Relaxed surfaces of BaZn2O3 (Immm)

Miller indices refer to the conventional cell with roughly a = 3.6 Å, b = 4.4 Å, c = 10.7 Å. A slab's termination, or an adsorbate's site, needn't be the most stable one. Unless it was free, the lattice is the bulk crystal's, which may come from another functional.

A (011) slab with OH added as an adsorbate (4 Ba, 1 H, 13 O and 8 Zn atoms, net moment 1 μB), relaxed in RPBE with the first 13 atoms held:
26
Lattice="6.08 0 0 -2.1211 6.8619 0 0 0 23.9894" pbc="T T F"
Ba 3.845 6.808 6.995
O 3.309 0.934 7.415
O 2.316 4.535 7.608
Zn 2.189 2.547 7.948
Zn 0.957 5.908 8.092
O 0.33 1.8 8.66
O -0.863 5.55 8.766
Zn 4.56 1.48 9.388
Zn 3.501 4.773 9.476
O 3.091 2.781 9.869
O 2.086 6.345 9.885
Ba 0.546 3.903 10.722
Ba 1.62 0.525 10.767
O 5.141 1.632 11.544
O 3.982 4.954 11.47
Zn 2.66 6.504 12.012
Zn 3.7 2.999 12.133
O 0.923 5.765 12.617
O 1.838 2.636 12.806
Zn 0.041 1.918 13.454
O 4.892 3.495 13.777
Zn -0.639 5.573 13.829
O 3.863 6.804 13.764
Ba 2.36 4.59 14.603
O 0.181 5.459 15.704
H -0.066 6.236 16.226

A (011) slab (4 Ba, 12 O and 8 Zn atoms), relaxed in RPBE with the first 13 atoms held:
24
Lattice="6.08 0 0 -2.1211 6.8619 0 0 0 23.9894" pbc="T T F"
Ba 3.845 6.808 6.995
O 3.309 0.934 7.415
O 2.316 4.535 7.608
Zn 2.189 2.547 7.948
Zn 0.957 5.908 8.092
O 0.33 1.8 8.66
O -0.863 5.55 8.766
Zn 4.56 1.48 9.388
Zn 3.501 4.773 9.476
O 3.091 2.781 9.869
O 2.086 6.345 9.885
Ba 0.546 3.903 10.722
Ba 1.62 0.525 10.767
O 5.154 1.648 11.624
O 4.044 4.949 11.602
Zn 2.624 6.518 12.009
Zn 3.685 2.951 12.106
O 0.907 5.743 12.722
O 1.834 2.634 12.831
Zn -0.913 5.383 13.398
Zn -0.027 1.883 13.545
O 3.809 6.758 13.883
O 4.932 3.497 14.076
Ba 2.276 4.488 14.498
